Relaxed point defects in Y2Ge2O7 (P43212)

Each is one defect in a periodic cell, named by the atoms that it adds and removes. Nearby atoms may have rearranged, and its site needn't be the most stable one. Unless it was free, the lattice is the bulk crystal's, which may come from another functional.

One O vacancy (Ge16O55Y16, charge +2), loosely relaxed in r2SCAN:
87
Lattice="6.8142 6.8142 0 -6.8142 6.8142 0 0 0 12.4101" pbc="T T T"
O 1.378 8.193 -0.001
O -2.579 8.063 0.547
O 4.358 8.057 0.553
O -1.087 3.843 0.878
O -1.109 10.627 0.883
Y -2.423 5.976 1.416
Y 4.372 5.956 1.395
Ge -2.35 2.725 1.478
O 3.175 3.967 1.549
O -0.237 6.315 1.546
Ge -2.408 9.539 1.482
O -0.225 13.092 1.54
O -3.612 3.936 1.553
Ge 1.04 7.516 1.616
Y 1.022 11.021 1.641
Y 0.996 4.317 1.665
O 2.297 6.389 2.222
O -4.511 6.297 2.357
Ge -5.957 7.315 2.398
O 1.063 2.211 2.496
O 0.983 8.98 2.576
O -1.976 2.033 3.091
O -2.073 8.84 3.091
O -2.121 5.817 3.641
O 4.65 5.787 3.637
O 0.46 4.521 3.998
O 0.504 11.335 4.012
O -6.347 7.111 4.253
Y 2.555 5.817 4.514
Ge -0.678 12.544 4.527
Y -4.12 5.719 4.571
Ge -0.662 5.786 4.596
O 2.895 3.637 4.708
O 0.546 7.041 4.671
Ge 4.136 9.116 4.708
Ge -2.718 9.175 4.714
O 2.939 10.393 4.697
Y 0.891 2.52 4.824
Y 0.873 9.214 4.796
O -3.866 7.906 5.305
O 3.003 7.88 5.323
O -1.195 2.341 5.657
O -1.241 9.265 5.651
O -1.373 5.436 6.207
O 5.632 5.633 6.204
O -4.475 5.616 6.751
O 2.45 5.571 6.757
O 1.094 2.945 7.107
O 1.069 9.813 7.089
Y -4.295 7.702 7.589
Y 2.401 7.685 7.614
Ge 2.363 4.094 7.695
O 0.229 7.359 7.743
O -3.176 9.705 7.703
O 3.582 9.751 7.712
Ge 2.305 10.948 7.701
Y -1.092 2.693 7.841
Ge -1.024 6.15 7.816
Ge 5.732 6.135 7.883
Y -0.996 9.368 7.894
O 0.297 0.468 8.153
O -2.291 7.273 8.41
O 4.521 7.315 8.397
O -0.996 4.691 8.771
O -1.024 11.462 8.771
O 2.032 4.743 9.317
O -4.775 4.842 9.317
O 2.168 7.798 9.834
O -4.602 7.875 9.915
Ge 0.501 0.859 10.009
O -0.514 2.305 10.054
O -0.424 9.111 10.186
Y -2.495 7.808 10.743
Y 4.211 7.836 10.764
Ge 0.703 7.854 10.792
O -2.877 3.202 10.858
Ge 2.726 4.406 10.927
Ge -4.087 4.465 10.931
O -0.497 6.577 10.861
O 6.278 6.588 10.863
O -2.847 9.988 10.863
Y -0.838 4.39 10.996
Y -0.859 11.185 11.015
O -2.97 5.726 11.535
O 3.812 5.705 11.528
O 1.25 4.235 11.862
O 1.243 11.173 11.854

One Y vacancy (Ge16O56Y15, charge -3), loosely relaxed in r2SCAN:
87
Lattice="6.8142 6.8142 0 -6.8142 6.8142 0 0 0 12.4101" pbc="T T T"
O -2.42 8.056 0.529
O 4.46 8.059 0.488
O -1.127 3.898 0.891
O -1.093 10.625 0.896
Ge -2.374 2.728 1.431
O -3.654 3.932 1.413
Y -2.402 5.963 1.434
O -0.205 13.041 1.422
O 3.202 3.955 1.549
Y 4.426 6.004 1.487
O -0.224 6.294 1.531
Ge -5.748 7.445 1.474
Ge -2.372 9.525 1.496
Ge 1.043 7.489 1.62
Y 0.993 11.075 1.725
Y 0.981 4.199 1.814
O 0.833 2.13 2.246
O -4.509 6.349 2.203
O 2.328 6.414 2.226
O 0.962 8.974 2.544
O 4.542 8.787 3.025
O -2.07 8.788 3.086
O -2.126 5.724 3.625
O 4.698 5.989 3.686
O 0.559 4.61 3.947
O 0.346 11.311 3.937
Y -4.241 5.875 4.542
Ge -0.645 5.724 4.583
Y 2.538 5.777 4.55
O 2.844 10.472 4.621
Ge -0.627 12.681 4.63
O 3.129 3.744 4.735
O 0.457 7.089 4.701
Ge -2.669 9.186 4.743
Ge 4.043 9.169 4.693
O -6.138 6.995 4.783
Y 0.854 9.246 4.779
O 2.863 7.945 5.316
O -3.46 7.76 5.407
O -1.376 2.325 5.68
O -1.164 9.317 5.666
O -1.294 5.367 6.225
O 5.463 5.472 6.231
O -4.385 5.575 6.803
O 2.398 5.619 6.782
O 1.108 9.795 7.119
O 1.109 3.016 7.358
Y -4.493 7.806 7.416
Y 2.384 7.702 7.608
Y -0.981 2.595 7.737
Ge 2.384 4.149 7.735
O -3.15 9.763 7.74
Ge 2.359 10.922 7.743
Ge -1.087 6.143 7.82
O 0.203 7.339 7.833
O 0.189 0.536 7.897
Ge 5.751 6.132 7.853
Y -1.009 9.373 7.864
O 3.613 9.706 7.857
O 4.449 7.222 8.426
O -2.348 7.289 8.377
O -1.039 4.678 8.793
O -0.995 11.452 8.781
O 2.166 4.9 9.357
O 1.986 11.532 9.38
O -4.635 7.837 9.68
O 2.144 7.853 9.856
O -0.446 2.308 10.209
O -0.473 9.129 10.208
Ge 0.701 0.993 10.621
O 6.269 6.574 10.715
Y -2.636 7.816 10.702
Y 4.268 7.821 10.685
O -0.552 6.596 10.835
Ge 0.655 7.864 10.782
O -2.878 3.18 10.943
O -2.896 10.006 10.925
Ge -4.105 4.428 10.986
Y -0.854 4.4 10.999
Ge 2.725 4.475 10.991
Y -0.863 11.226 11.015
O -2.978 5.716 11.513
O 3.856 5.736 11.58
O 1.233 4.354 11.898
O 1.212 11.172 11.89
O -5.249 7.824 12.193
O 1.368 8.147 12.398

One Y vacancy (Ge16O56Y15, charge -2, atomic moments summing to 0.9 μB), loosely relaxed in r2SCAN:
87
Lattice="6.8142 6.8142 0 -6.8142 6.8142 0 0 0 12.4101" pbc="T T T"
O 1.344 8.178 0.012
O -2.427 8.057 0.524
O 4.442 8.067 0.494
O -1.131 3.898 0.891
O -1.091 10.628 0.896
Ge -2.371 2.73 1.445
Y -2.406 5.971 1.412
O -3.65 3.934 1.465
O 3.195 3.95 1.544
Y 4.391 6 1.456
Ge -5.774 7.457 1.515
Ge -2.376 9.527 1.487
O -0.222 13.04 1.461
O -0.24 6.305 1.564
Ge 1.024 7.505 1.64
Y 1.001 11.083 1.688
Y 0.975 4.191 1.817
O -4.522 6.36 2.231
O 2.311 6.426 2.242
O 0.819 2.133 2.312
O 0.955 9.001 2.567
O 4.593 8.775 3.033
O -2.052 8.8 3.082
O -2.137 5.74 3.623
O 4.632 5.947 3.672
O 0.535 4.597 3.967
O 0.431 11.426 4.01
Y -4.174 5.849 4.531
Ge -0.658 5.728 4.586
Y 2.482 5.761 4.558
Ge -0.756 12.622 4.644
O 3.099 3.733 4.71
O -6.273 7.03 4.665
O 0.437 7.094 4.702
Ge 4.06 9.114 4.69
Ge -2.679 9.187 4.727
O 2.908 10.455 4.665
Y 0.869 9.236 4.796
O 2.849 7.93 5.305
O -3.527 7.781 5.381
O -1.171 9.341 5.644
O -1.324 2.149 5.669
O -1.317 5.358 6.221
O 5.439 5.47 6.261
O -4.418 5.594 6.747
O 2.412 5.616 6.79
O 1.117 9.792 7.109
O 1.129 3.004 7.346
Y -4.457 7.809 7.461
Y 2.398 7.696 7.62
O 3.65 9.727 7.735
O -3.133 9.766 7.745
Ge 2.377 10.934 7.687
O 0.211 0.528 7.832
Y -0.946 2.584 7.779
Ge 2.397 4.149 7.75
Ge -1.07 6.133 7.818
O 0.212 7.338 7.804
Ge 5.764 6.14 7.881
Y -0.995 9.371 7.868
O 4.47 7.243 8.436
O -2.334 7.279 8.372
O -1.014 4.671 8.788
O -0.981 11.451 8.782
O 2.04 11.556 9.325
O 2.164 4.896 9.363
O -4.635 7.824 9.716
O 2.151 7.857 9.862
O -0.436 2.306 10.196
O -0.462 9.132 10.199
Ge 0.704 1 10.661
O 6.277 6.573 10.719
Y -2.612 7.816 10.696
Y 4.272 7.821 10.694
O -0.537 6.598 10.834
Ge 0.664 7.872 10.796
O -2.87 3.184 10.902
Ge -4.091 4.438 10.941
O -2.892 10.004 10.924
Y -0.841 4.404 11
Ge 2.722 4.465 11
Y -0.868 11.22 11.016
O -2.974 5.717 11.511
O 3.854 5.734 11.581
O 1.231 4.345 11.904
O 1.232 11.185 11.863
O -5.289 7.872 12.243

One Ge vacancy (Ge15O56Y16, charge -4), loosely relaxed in r2SCAN:
87
Lattice="6.8142 6.8142 0 -6.8142 6.8142 0 0 0 12.4101" pbc="T T T"
O 4.439 8.039 0.471
O -2.152 8.056 0.499
O 1.885 1.904 0.561
O -1.165 3.856 0.873
O -1.158 10.742 0.958
Ge -2.481 2.735 1.334
Y -2.376 6.005 1.41
Ge -2.484 9.559 1.353
O -0.128 13.21 1.393
O -3.701 3.984 1.523
Y 4.466 6.046 1.491
Y 0.988 3.963 1.606
O -0.158 6.181 1.637
Ge 1.028 7.473 1.624
O 3.194 4.07 1.666
Ge -5.666 7.603 1.669
Y 0.933 11.153 1.721
O -4.49 6.382 2.322
O 2.401 6.547 2.279
O 0.877 8.996 2.513
O 0.643 2.083 2.791
O -2.267 8.772 2.98
O 4.523 8.776 2.958
O -2.147 5.771 3.62
O 4.731 5.852 3.763
O 0.508 4.476 3.982
O 0.432 11.32 4.04
Ge -0.642 5.731 4.516
Y 2.566 5.788 4.466
Y -4.246 5.811 4.581
O 0.538 7.028 4.56
Ge 4.083 9.152 4.631
O 2.883 10.437 4.641
O 2.896 3.615 4.693
Ge -2.73 9.144 4.654
Y 0.897 9.205 4.747
O -6.239 6.982 4.756
Ge -0.665 12.55 4.825
Y 0.887 2.357 4.912
O -3.815 7.894 5.312
O 2.958 7.908 5.282
O -1.21 9.212 5.527
O -1.256 2.446 5.553
O -1.34 5.466 6.133
O -1.25 12.203 6.435
O 2.388 5.566 6.696
O -4.346 5.555 6.806
O 1.129 9.764 7.037
O 1.106 3.02 7.14
Y 2.44 7.663 7.591
O -3.144 9.713 7.639
O 0.219 0.536 7.667
Ge 2.418 4.111 7.677
O 0.273 7.322 7.659
Ge 2.361 10.885 7.716
Ge -1.003 6.124 7.762
Y -4.435 7.687 7.798
Y -0.991 9.315 7.795
O 3.631 9.689 7.756
Y -0.986 2.485 7.915
Ge 5.882 6.136 8.252
O 4.451 7.248 8.271
O -2.229 7.273 8.329
O -0.954 4.657 8.689
O -0.899 11.23 8.724
O 2.262 4.826 9.305
O 2.043 11.522 9.35
O 2.153 7.819 9.816
O -4.445 7.926 9.794
O -0.861 2.38 10.024
O 5.993 6.4 10.144
O -0.446 9.095 10.172
Y 4.348 7.815 10.639
O -0.511 6.511 10.734
Y -2.615 7.835 10.681
Ge 0.659 7.809 10.749
Y -0.919 4.28 10.927
Ge -4.164 4.498 11.017
Ge 2.723 4.466 11.001
Y -0.879 11.252 10.97
O -2.86 10.035 11.111
O -3.057 3.169 11.191
O -3.006 5.749 11.558
O 3.783 5.755 11.653
O 1.183 4.421 11.824
O 1.152 11.285 11.916
O 1.311 8.106 12.392

One Ge vacancy (Ge15O56Y16, charge -3, atomic moments summing to 0.8 μB), loosely relaxed in r2SCAN:
87
Lattice="6.8142 6.8142 0 -6.8142 6.8142 0 0 0 12.4101" pbc="T T T"
O 1.309 8.133 0.014
O -5.031 8.59 0.287
O 4.406 8.047 0.494
O -2.154 8.065 0.571
O -1.141 3.829 0.869
O -1.12 10.737 0.971
Ge -2.429 2.71 1.416
Y -2.368 5.953 1.408
O -0.147 13.186 1.37
O -3.666 3.946 1.525
Y 4.463 6.025 1.493
Ge -5.662 7.579 1.54
Ge -2.377 9.558 1.47
Y 1.009 4.019 1.578
O 3.208 3.992 1.646
O -0.165 6.184 1.634
Ge 1.03 7.47 1.641
Y 0.975 11.141 1.712
O -4.495 6.37 2.258
O 2.39 6.498 2.27
O 0.898 8.989 2.537
O 0.782 2.089 2.686
O 4.607 8.778 3.027
O -2.171 8.794 3.078
O -2.165 5.78 3.619
O 4.714 5.841 3.776
O 0.468 4.485 3.973
O 0.422 11.331 4.03
Ge -0.668 5.748 4.531
Y -4.272 5.808 4.518
Y 2.548 5.8 4.481
O 0.523 7.032 4.575
O 2.865 10.437 4.636
O 2.876 3.622 4.7
O -6.255 7.006 4.736
Ge -2.734 9.17 4.723
Ge 4.067 9.158 4.681
Y 0.842 2.383 4.832
Y 0.865 9.216 4.77
Ge -0.671 12.558 4.829
O -3.836 7.894 5.313
O 2.933 7.915 5.301
O -1.263 2.457 5.583
O -1.225 9.212 5.601
O -1.386 5.514 6.149
O -1.197 12.219 6.461
O -4.357 5.554 6.75
O 2.381 5.574 6.707
O 1.097 3.001 7.095
O 1.102 9.772 7.07
Y -4.455 7.667 7.595
Y 2.422 7.662 7.626
O -3.188 9.667 7.615
O 0.246 0.539 7.716
Ge 2.401 4.099 7.655
O 0.22 7.334 7.722
O 3.618 9.703 7.732
Ge 2.35 10.9 7.698
Ge -1.062 6.143 7.794
Y -0.992 2.502 7.917
Y -1.015 9.336 7.85
Ge 5.878 6.153 8.3
O 4.459 7.284 8.29
O -2.32 7.266 8.414
O -0.983 4.669 8.702
O -1.056 11.242 8.76
O 2.213 4.791 9.288
O 2.008 11.586 9.312
O -4.437 7.808 9.762
O 2.167 7.771 9.851
O -0.757 2.372 10.036
O 6.057 6.418 10.148
O -0.434 9.095 10.21
Y 4.393 7.836 10.648
O -0.542 6.547 10.802
Y -2.528 7.848 10.805
Ge 0.68 7.808 10.783
Y -0.895 4.282 10.918
O -3.014 3.208 10.998
Ge -4.154 4.512 10.965
Ge 2.748 4.484 10.969
O -2.863 10.023 11.004
Y -0.867 11.263 10.982
O 3.837 5.741 11.64
O -3.026 5.766 11.572
O 1.221 4.477 11.821
O 1.183 11.258 11.9

One interstitial O atom (Ge16O57Y16, charge -2), loosely relaxed in r2SCAN:
89
Lattice="6.8142 6.8142 0 -6.8142 6.8142 0 0 0 12.4101" pbc="T T T"
O 1.278 1.297 0.001
O 0.326 8.833 0.208
O -2.569 8.046 0.54
O 4.528 8.076 0.593
O -1.119 3.904 0.912
O -1.244 10.789 0.921
Y -2.394 5.991 1.403
Y 4.336 5.953 1.428
Ge 1.119 7.529 1.394
Ge -2.418 9.539 1.433
Ge -2.358 2.754 1.503
O -3.654 3.939 1.483
O 3.107 3.907 1.518
O -0.207 6.331 1.554
Ge -5.815 7.459 1.633
Y 0.924 10.88 1.581
O -0.243 13.04 1.635
Y 0.973 4.32 1.709
O -4.492 6.409 2.233
O 2.264 6.317 2.315
O 0.932 2.152 2.555
O 1.251 8.88 2.599
O -2.049 2.125 3.146
O -2.033 8.911 3.072
O -2.181 5.84 3.638
O 4.623 5.828 3.664
O 0.387 4.481 4.015
O 0.41 11.276 3.955
Y -4.292 5.805 4.471
Y 2.521 5.827 4.521
Ge -0.717 5.76 4.598
O -6.301 7.008 4.625
Ge -0.696 12.552 4.566
O 2.846 3.623 4.661
O 0.493 7.01 4.724
Ge -2.741 9.182 4.693
Y 0.853 9.181 4.742
O 2.874 10.455 4.74
Y 0.828 2.383 4.774
Ge 4.077 9.183 4.773
O -3.86 7.909 5.295
O 2.955 7.909 5.346
O -1.264 9.243 5.633
O -1.244 2.385 5.694
O -1.426 5.414 6.204
O 5.45 5.469 6.207
O -4.45 5.589 6.716
O 2.411 5.567 6.781
O 1.077 2.97 7.117
O 1.078 9.786 7.066
Y -4.447 7.659 7.643
Ge 2.351 10.909 7.636
Ge 2.35 4.09 7.719
O 0.181 7.326 7.678
Y 2.351 7.686 7.671
O 3.623 9.705 7.671
O 0.177 0.532 7.782
Ge -1.071 6.118 7.809
Ge 5.721 6.137 7.849
O -3.208 9.678 7.751
Y -1.027 2.54 7.942
Y -1.005 9.354 7.891
O -2.346 7.225 8.397
O 4.445 7.244 8.459
O -1.001 11.455 8.75
O -0.99 4.655 8.769
O -4.703 4.788 9.261
O 2.077 4.792 9.342
O 2.041 8.077 9.814
O -4.674 7.756 9.861
O -0.51 9.101 10.093
O -0.402 2.348 10.171
Y -2.505 7.801 10.705
Ge 0.631 1.017 10.778
O 6.208 6.592 10.772
Y 4.039 7.752 10.834
O -2.886 3.177 10.913
Ge -4.074 4.47 10.903
O -0.498 6.624 10.862
O -2.921 9.935 10.896
Y -0.836 4.437 11.005
Ge 2.711 4.408 10.98
Ge 0.692 7.959 11.024
Y -0.878 11.168 10.987
O 3.954 5.586 11.495
O -2.929 5.71 11.5
O 1.247 11.345 11.814
O 1.218 4.276 11.876
O 2.011 7.193 12.211

One interstitial O atom (Ge16O57Y16, charge -1, atomic moments summing to 0.9 μB), relaxed in r2SCAN:
89
Lattice="6.8142 6.8142 0 -6.8142 6.8142 0 0 0 12.4101" pbc="T T T"
O 1.289 1.308 0
O 0.468 8.797 0.149
O -2.517 8.041 0.533
O 4.527 8.064 0.582
O -1.109 3.891 0.91
O -1.171 10.69 0.886
Y 4.371 5.949 1.436
Y -2.402 5.973 1.408
Ge -2.411 9.524 1.449
Ge -2.347 2.739 1.501
O -3.641 3.925 1.488
O 3.142 3.918 1.515
Ge 1.108 7.493 1.508
O -0.212 6.316 1.565
Ge -5.809 7.458 1.628
Y 0.97 10.96 1.62
O -0.239 13.038 1.613
Y 0.983 4.283 1.711
O -4.509 6.37 2.216
O 2.284 6.311 2.309
O 0.953 2.142 2.555
O 1.198 8.902 2.597
O -2.046 2.099 3.139
O -2.043 8.883 3.08
O -2.181 5.836 3.638
O 4.63 5.819 3.66
O 0.391 4.479 4.005
O 0.414 11.28 3.96
Y -4.283 5.803 4.49
Y 2.531 5.812 4.536
Ge -0.713 5.757 4.595
O -6.299 7.008 4.621
Ge -0.694 12.554 4.573
O 2.846 3.617 4.658
O 0.501 7.01 4.698
Ge -2.745 9.174 4.701
O 2.871 10.447 4.724
Y 0.826 2.382 4.782
Y 0.847 9.189 4.765
Ge 4.076 9.178 4.763
O -3.861 7.904 5.306
O 2.955 7.905 5.34
O -1.266 9.24 5.636
O -1.249 2.386 5.688
O -1.412 5.419 6.206
O 5.445 5.46 6.207
O -4.446 5.581 6.722
O 2.409 5.564 6.776
O 1.074 2.968 7.108
O 1.075 9.784 7.072
Y -4.448 7.655 7.631
Y 2.358 7.677 7.647
Ge 2.347 10.906 7.648
Ge 2.343 4.086 7.712
O 0.18 7.332 7.712
O 3.617 9.701 7.687
O 0.178 0.532 7.788
Ge -1.073 6.119 7.815
Ge 5.723 6.137 7.839
O -3.214 9.677 7.755
Y -1.028 2.549 7.92
Y -1.018 9.364 7.875
O -2.35 7.224 8.406
O 4.45 7.247 8.451
O -0.994 4.652 8.772
O -1.013 11.461 8.753
O -4.732 4.786 9.271
O 2.051 4.786 9.333
O 2.071 8.028 9.815
O -4.688 7.784 9.858
O -0.52 9.118 10.101
O -0.458 2.326 10.193
Y -2.547 7.815 10.7
Ge 0.627 1.023 10.782
O -0.515 6.621 10.846
O 6.207 6.593 10.793
Y 4.13 7.802 10.789
O -2.906 3.192 10.921
Ge -4.094 4.485 10.91
Ge 0.661 7.942 10.903
O -2.914 9.974 10.901
Y -0.86 4.431 11.004
Ge 2.692 4.421 10.964
Y -0.885 11.204 10.978
O -2.943 5.724 11.502
O 3.856 5.662 11.528
O 1.231 11.357 11.827
O 1.208 4.317 11.879
O 1.964 7.304 12.263

One interstitial Y atom (Ge16O56Y17, charge +3), loosely relaxed in r2SCAN:
89
Lattice="6.8142 6.8142 0 -6.8142 6.8142 0 0 0 12.4101" pbc="T T T"
O 0.79 0.805 0.011
O 1.42 8.234 0.016
Y -4.539 9.076 0.02
O -2.606 8.116 0.582
O 4.418 8.051 0.626
O -1.02 10.505 0.849
O -1.068 3.898 0.914
Y -2.461 5.934 1.429
Y 4.314 5.947 1.432
Ge -2.302 2.732 1.532
O 3.194 3.828 1.517
O -0.282 6.416 1.534
O -3.586 3.919 1.553
Ge 1.038 7.569 1.628
Y 1.059 11.028 1.645
Ge -2.224 9.525 1.653
O -0.381 12.834 1.74
Y 0.895 4.486 1.815
Ge -6.05 7.312 1.935
O 1.126 2.221 2.208
O -4.571 6.311 2.179
O 2.246 6.374 2.23
O 0.993 9.007 2.603
O -1.879 2.152 3.168
O -1.983 8.802 3.221
O -2.167 5.858 3.644
O 4.597 5.788 3.704
O 0.395 4.528 4.001
O -6.341 7.176 4.036
O 0.506 11.365 4.043
Y -4.229 5.793 4.506
Ge -0.652 12.649 4.483
O 2.845 3.622 4.641
Ge -0.713 5.82 4.618
Y 2.541 5.848 4.566
O 0.516 7.059 4.672
O 2.939 10.451 4.718
Y 0.837 2.453 4.756
Ge -2.751 9.187 4.81
Ge 4.145 9.182 4.772
Y 0.874 9.259 4.825
O 2.987 7.927 5.315
O -3.892 7.915 5.372
O -1.185 2.337 5.72
O -1.256 9.334 5.699
O -1.383 5.431 6.221
O 5.842 5.845 6.222
O -4.477 5.623 6.712
O 2.522 5.551 6.743
O 1.108 2.917 7.067
O 1.122 9.792 7.123
Ge 2.379 4.055 7.634
Y 2.454 7.685 7.612
Y -4.352 7.639 7.692
O 3.645 9.747 7.721
Ge 2.377 10.954 7.66
Ge -0.983 6.094 7.825
O 0.255 7.323 7.765
O -3.184 9.651 7.791
Y -1.012 2.576 7.929
Y -0.958 9.348 7.875
Ge 5.846 6.159 7.968
O 0.368 0.48 8.387
O -2.274 7.204 8.441
O 4.555 7.312 8.397
O -1.016 11.402 8.734
O -0.945 4.638 8.794
O 1.99 4.807 9.228
O -4.64 4.94 9.262
O 2.203 7.793 9.839
O -4.579 7.922 10.23
O -0.429 9.055 10.207
O -0.49 2.241 10.252
Ge 0.51 0.765 10.516
Y -2.316 7.701 10.627
O 6.035 6.424 10.665
Ge 2.725 4.576 10.792
Ge 0.764 7.847 10.812
Y 4.228 7.864 10.785
O -2.886 3.221 10.886
Ge -4.07 4.508 10.899
O -0.386 6.524 10.907
O -2.974 9.992 10.927
Y -0.865 4.345 11.008
Y -0.858 11.123 11.012
O -2.904 5.738 11.526
O 3.715 5.778 11.586
O 1.249 11.229 11.806
O 1.318 4.199 11.867

One interstitial Y atom (Ge16O56Y17, charge +4, atomic moments summing to 0.9 μB), loosely relaxed in r2SCAN:
89
Lattice="6.8142 6.8142 0 -6.8142 6.8142 0 0 0 12.4101" pbc="T T T"
O 1.424 8.233 0.015
Y -4.605 9.014 0.01
O -2.644 8.113 0.574
O 4.398 8.052 0.628
O -1.069 3.893 0.906
O -1.035 10.525 0.869
Y -2.455 5.942 1.433
Y 4.296 5.945 1.412
Ge -2.299 2.731 1.535
O 3.164 3.806 1.461
O -0.279 6.416 1.529
O -3.578 3.925 1.569
Ge 1.041 7.57 1.627
Ge -2.246 9.521 1.633
Y 1.072 11.016 1.645
O -0.369 12.878 1.672
Y 0.889 4.486 1.807
Ge -6.048 7.295 2.126
O 1.119 2.21 2.184
O -4.564 6.308 2.218
O 2.244 6.364 2.227
O 1.002 9.005 2.605
O -1.863 2.145 3.165
O -2.012 8.782 3.194
O -2.144 5.855 3.644
O 4.614 5.774 3.673
O 0.41 4.533 4
O -6.363 7.183 4.041
O 0.523 11.377 4.027
Y -4.181 5.77 4.523
Ge -0.658 12.624 4.487
O 2.854 3.627 4.622
Ge -0.696 5.824 4.623
Y 2.551 5.849 4.569
O 0.534 7.06 4.683
O 2.954 10.439 4.721
Y 0.853 2.49 4.78
Ge -2.745 9.188 4.786
Ge 4.159 9.17 4.766
Y 0.886 9.258 4.826
O 3.004 7.919 5.32
O -3.892 7.922 5.365
O -1.174 2.325 5.72
O -1.254 9.344 5.684
O -1.373 5.424 6.222
O -0.976 12.644 6.221
O -4.476 5.634 6.718
O 2.54 5.553 6.753
O 1.118 2.916 7.076
O 1.114 9.812 7.12
Y 2.455 7.692 7.614
Ge 2.385 4.064 7.653
Y -4.313 7.661 7.662
O 3.634 9.759 7.721
Ge 2.367 10.967 7.673
Ge -0.975 6.112 7.818
O 0.259 7.344 7.76
O -3.175 9.664 7.814
Y -1.035 2.63 7.913
Y -0.955 9.362 7.869
Ge 5.82 6.151 7.954
O 0.377 0.448 8.394
O -2.267 7.219 8.434
O 4.572 7.329 8.418
O -0.948 4.664 8.798
O -1.03 11.427 8.776
O 1.988 4.804 9.244
O -4.657 4.948 9.273
O 2.204 7.809 9.837
O -0.495 2.25 10.213
O -4.582 7.936 10.23
O -0.44 9.051 10.21
Ge 0.503 0.774 10.308
Y -2.317 7.695 10.628
Ge 2.723 4.564 10.806
O 6.089 6.444 10.767
Ge 0.766 7.849 10.811
Y 4.212 7.883 10.798
O -2.881 3.23 10.874
Ge -4.074 4.51 10.904
O -0.387 6.529 10.911
Y -0.863 4.353 11.009
O -2.996 9.971 10.979
Y -0.858 11.098 11.036
O -2.914 5.74 11.532
O 3.734 5.77 11.57
O 1.247 11.204 11.813
O 1.311 4.167 11.862
O 0.703 0.703 12.402

One interstitial Ge atom (Ge17O56Y16, charge +4), loosely relaxed in r2SCAN:
89
Lattice="6.8142 6.8142 0 -6.8142 6.8142 0 0 0 12.4101" pbc="T T T"
Ge 2.513 2.517 0.017
O 4.396 8.078 0.533
O -2.798 8.212 0.543
O -1.101 3.899 0.897
O -1.103 10.639 0.904
O 3.082 3.65 1.374
Y -2.478 5.946 1.419
Y 4.395 6.048 1.39
Ge -2.345 2.731 1.491
O -3.603 3.946 1.534
O -0.306 6.431 1.507
O -0.261 13.051 1.51
Ge 1.046 7.555 1.607
Ge -2.201 9.519 1.667
Y 1.057 11.077 1.686
Y 0.829 4.444 1.821
Ge -5.93 7.42 2.047
O 2.255 6.324 2.159
O -4.52 6.352 2.246
O 1.022 2.295 2.443
O 0.969 9.007 2.565
O -2.014 2.02 3.09
O -2 8.752 3.197
O 4.637 5.739 3.594
O -2.146 5.83 3.626
O 0.421 4.542 4.007
O 0.495 11.354 3.998
O -6.34 7.141 4.082
Y -4.191 5.775 4.538
Y 2.564 5.849 4.536
Ge -0.662 12.62 4.48
O 2.886 3.633 4.597
Ge -0.697 5.825 4.61
O 0.536 7.062 4.638
Ge 4.13 9.16 4.726
O 2.931 10.435 4.677
Y 0.858 2.463 4.769
Ge -2.742 9.179 4.801
Y 0.88 9.249 4.806
O -3.889 7.918 5.349
O 2.991 7.91 5.309
O -1.195 2.346 5.66
O -1.248 9.305 5.684
O -1.382 5.438 6.203
O 5.699 5.715 6.186
O -4.462 5.601 6.741
O 2.502 5.562 6.722
O 1.112 2.94 7.048
O 1.107 9.788 7.093
Ge 2.378 4.07 7.609
Y 2.439 7.683 7.601
Y -4.371 7.656 7.653
O 3.636 9.727 7.725
Ge 2.361 10.926 7.676
Ge -0.989 6.107 7.804
O 0.25 7.338 7.775
O -3.179 9.687 7.822
Y -1.013 2.59 7.875
Ge 5.821 6.161 7.903
Y -0.961 9.368 7.87
O 0.308 0.512 8.221
O -2.274 7.221 8.404
O 4.53 7.285 8.411
O -0.974 4.652 8.778
O -1.051 11.452 8.783
O 1.94 4.808 9.214
O 2.026 11.599 9.306
O 2.193 7.786 9.844
O -4.528 7.789 9.952
O -0.44 2.294 10.181
O -0.494 9.07 10.241
Ge 0.645 0.928 10.531
Y -2.38 7.646 10.585
Ge 2.703 4.602 10.744
Y 4.27 7.863 10.702
Ge 0.738 7.862 10.797
O -2.86 3.207 10.869
Ge -4.076 4.464 10.906
O -0.386 6.512 10.902
O 6.246 6.555 10.874
Y -0.867 4.339 10.986
O -3.184 9.878 11.044
Y -0.757 11.215 10.993
O -2.914 5.709 11.511
O 3.839 5.699 11.487
O 1.398 4.032 11.884
O 1.269 11.211 11.862
O 1.258 1.27 12.405
O 1.404 8.229 12.408
